Relaxed point defects in Nb3Ir (P4/mmm)

Each is one defect in a periodic cell, named by the atoms that it adds and removes. Nearby atoms may have rearranged, and its site needn't be the most stable one. Unless it was free, the lattice is the bulk crystal's, which may come from another functional.

One Nb vacancy (Ir12Nb35), relaxed in r2SCAN:
47
Lattice="-9.0041 0 3.3536 0 -9.0041 3.3536 9.0041 9.0041 3.3536" pbc="T T T"
Ir -0.005 -2.165 1.481
Ir -2.165 -0.005 1.481
Ir 2.167 -0.001 1.651
Ir -0.001 2.167 1.651
Nb -0.145 -0.145 3.227
Nb 2.131 -2.207 3.31
Nb -2.207 2.131 3.31
Nb 2.194 2.194 3.291
Nb 6.835 6.835 3.308
Nb -2.174 -6.83 3.354
Nb -4.502 -4.502 3.354
Nb -0.014 -4.405 3.357
Nb -6.83 -2.174 3.354
Nb -2.176 -2.176 3.354
Nb -4.405 -0.014 3.357
Nb 4.502 0 3.354
Nb 0 4.502 3.354
Nb 4.51 4.51 3.355
Ir 2.115 0.012 4.852
Ir 0.012 2.115 4.852
Nb -4.508 -6.818 5.029
Nb -6.818 -4.508 5.029
Nb -2.19 -4.495 5.046
Nb 2.188 -4.475 5.031
Nb -4.495 -2.19 5.046
Nb 4.475 -2.188 5.03
Nb -4.475 2.188 5.031
Nb 4.495 2.19 5.015
Nb -2.188 4.475 5.03
Nb 2.19 4.495 5.015
Nb 6.818 4.508 5.032
Nb 4.508 6.818 5.032
Ir -0.012 -2.115 5.209
Ir -2.115 -0.012 5.209
Nb -4.51 -4.51 6.706
Nb 4.405 0.014 6.704
Nb 2.176 2.176 6.707
Nb 0.014 4.405 6.704
Nb -6.835 -6.835 6.753
Nb -2.194 -2.194 6.77
Nb 2.207 -2.131 6.75
Nb 0.145 0.145 6.833
Nb -2.131 2.207 6.75
Ir 0.001 -2.167 8.41
Ir -2.167 0.001 8.41
Ir 2.165 0.005 8.58
Ir 0.005 2.165 8.58
